Relaxed structures: Cmcm YSi(010) on P63/mmc Ru(10-10)

5 cells of YSi(010) on 7 of Ru(10-10), with [100] along [0001]; the film is strained by −0.2% and −1.5% in the plane and +0.4% along its normal. The learned potential PET-MAD placed the film on the substrate, for up to three pairs of terminations. DFT then relaxed up to 6 Å on each side of the interface, with the rest of the substrate held and the rest of the film rigid, and the same atoms of each slab alone.

The interface (70 Ru, 30 Si and 30 Y atoms), relaxed in r2SCAN+rVV10:
130
Lattice="0 4.2669 0 -18.8941 0 0 0 0 38.4" pbc="T T F"
Ru -16.194 3.196 6.573
Ru -13.495 3.196 6.573
Ru -10.796 3.196 6.573
Ru -8.097 3.196 6.573
Ru -5.397 3.196 6.573
Ru -2.698 3.196 6.573
Ru 0.001 3.196 6.573
Ru -17.543 1.063 7.235
Ru -14.843 1.063 7.235
Ru -12.144 1.063 7.235
Ru -9.445 1.063 7.235
Ru -6.746 1.063 7.235
Ru -4.047 1.063 7.235
Ru -1.348 1.063 7.235
Ru -17.545 3.199 8.759
Ru -14.846 3.199 8.759
Ru -12.147 3.199 8.759
Ru -9.448 3.199 8.759
Ru -6.749 3.199 8.759
Ru -4.05 3.199 8.759
Ru -1.35 3.199 8.759
Ru -16.195 1.065 9.528
Ru -13.496 1.065 9.528
Ru -10.797 1.065 9.528
Ru -8.098 1.065 9.528
Ru -5.399 1.065 9.528
Ru -2.699 1.065 9.528
Ru 0 1.065 9.528
Ru -16.196 3.2 11.113
Ru -13.497 3.2 11.113
Ru -10.798 3.2 11.113
Ru -8.098 3.2 11.113
Ru -5.399 3.2 11.113
Ru -2.7 3.2 11.113
Ru -0.001 3.2 11.113
Ru -17.538 1.066 11.866
Ru -14.85 1.066 11.865
Ru -12.149 1.066 11.878
Ru -9.446 1.066 11.878
Ru -6.745 1.066 11.865
Ru -4.056 1.066 11.866
Ru -1.35 1.066 11.881
Ru -17.536 3.2 13.439
Ru -14.852 3.2 13.434
Ru -6.742 3.2 13.434
Ru -4.059 3.2 13.439
Ru -12.153 3.199 13.452
Ru -9.442 3.2 13.451
Ru -1.35 3.2 13.454
Ru -18.888 1.066 14.203
Ru -16.191 1.066 14.243
Ru -13.51 1.066 14.219
Ru -10.797 1.066 14.216
Ru -8.085 1.066 14.219
Ru -5.404 1.066 14.242
Ru -2.706 1.066 14.203
Ru -18.857 3.2 15.713
Ru -16.183 3.2 15.684
Ru -13.532 3.2 15.69
Ru -8.062 3.2 15.69
Ru -5.412 3.2 15.684
Ru -2.737 3.2 15.714
Ru -10.797 3.2 15.75
Ru -1.351 1.066 16.408
Ru -12.108 1.066 16.485
Ru -9.486 1.066 16.485
Ru -17.616 1.066 16.625
Ru -3.979 1.066 16.621
Ru -14.814 1.066 16.71
Ru -6.779 1.066 16.71
Y -16.439 3.2 18.374
Y -12.771 3.2 18.376
Y -8.814 3.2 18.376
Y -5.145 3.2 18.373
Y -1.342 3.2 18.353
Si -10.793 1.067 18.755
Si -18.327 1.067 19.017
Si -3.254 1.067 19.011
Si -14.605 1.067 19.138
Si -6.979 1.067 19.138
Si -1.344 1.067 20.615
Si -16.478 1.067 20.703
Si -12.683 1.067 20.651
Si -8.9 1.067 20.651
Si -5.104 1.067 20.702
Y -10.792 3.2 21.241
Y -18.36 3.2 21.318
Y -3.223 3.2 21.316
Y -14.568 3.2 21.366
Y -7.014 3.2 21.365
Y -16.459 1.067 23.625
Y -12.681 1.067 23.625
Y -8.902 1.067 23.625
Y -5.123 1.067 23.625
Y -1.344 1.067 23.625
Si -18.349 3.2 24.316
Si -14.57 3.2 24.316
Si -10.791 3.2 24.316
Si -7.012 3.2 24.316
Si -3.233 3.2 24.316
Si -16.459 3.2 25.912
Si -12.681 3.2 25.912
Si -8.902 3.2 25.912
Si -5.123 3.2 25.912
Si -1.344 3.2 25.912
Y -18.349 1.067 26.603
Y -14.57 1.067 26.603
Y -10.791 1.067 26.603
Y -7.012 1.067 26.603
Y -3.233 1.067 26.603
Y -16.462 3.2 28.891
Y -12.683 3.2 28.891
Y -8.904 3.2 28.891
Y -5.125 3.2 28.891
Y -1.346 3.2 28.891
Si -18.353 1.069 29.605
Si -14.574 1.069 29.605
Si -10.796 1.069 29.605
Si -7.017 1.069 29.605
Si -3.238 1.069 29.605
Si -16.464 1.071 31.18
Si -12.685 1.071 31.18
Si -8.907 1.071 31.18
Si -5.128 1.071 31.18
Si -1.349 1.071 31.18
Y -18.355 3.207 31.802
Y -14.576 3.207 31.802
Y -10.798 3.207 31.802
Y -7.019 3.207 31.802
Y -3.24 3.207 31.802

The strained slab of Cmcm YSi(010) alone (30 Si and 30 Y atoms), relaxed in r2SCAN+rVV10:
60
Lattice="0 4.2669 0 -18.8941 0 0 0 0 26.88" pbc="T T F"
Y -16.459 3.206 6.752
Y -12.68 3.206 6.752
Y -8.901 3.206 6.752
Y -5.122 3.206 6.752
Y -1.343 3.206 6.752
Si -18.348 1.073 7.347
Si -14.569 1.073 7.347
Si -10.791 1.073 7.347
Si -7.012 1.073 7.347
Si -3.233 1.073 7.347
Si -16.459 1.072 8.955
Si -12.68 1.072 8.955
Si -8.901 1.072 8.955
Si -5.122 1.072 8.955
Si -1.343 1.072 8.955
Y -18.348 3.206 9.64
Y -14.569 3.206 9.64
Y -10.79 3.206 9.64
Y -7.011 3.206 9.64
Y -3.232 3.206 9.64
Y -16.457 1.071 11.951
Y -12.678 1.071 11.951
Y -8.899 1.071 11.951
Y -5.121 1.071 11.951
Y -1.342 1.071 11.951
Si -18.346 3.204 12.642
Si -14.568 3.204 12.642
Si -10.789 3.204 12.642
Si -7.01 3.204 12.642
Si -3.231 3.204 12.642
Si -16.457 3.204 14.238
Si -12.678 3.204 14.238
Si -8.899 3.204 14.238
Si -5.12 3.204 14.238
Si -1.342 3.204 14.238
Y -18.346 1.071 14.929
Y -14.568 1.071 14.929
Y -10.789 1.071 14.929
Y -7.01 1.071 14.929
Y -3.231 1.071 14.929
Y -16.459 3.204 17.217
Y -12.68 3.204 17.217
Y -8.901 3.204 17.217
Y -5.123 3.204 17.217
Y -1.344 3.204 17.217
Si -18.351 1.073 17.931
Si -14.572 1.073 17.931
Si -10.793 1.073 17.931
Si -7.014 1.073 17.931
Si -3.235 1.073 17.931
Si -16.462 1.075 19.506
Si -12.683 1.075 19.506
Si -8.904 1.075 19.506
Si -5.125 1.075 19.506
Si -1.347 1.075 19.506
Y -18.353 3.211 20.128
Y -14.574 3.211 20.128
Y -10.795 3.211 20.128
Y -7.016 3.211 20.128
Y -3.237 3.211 20.128
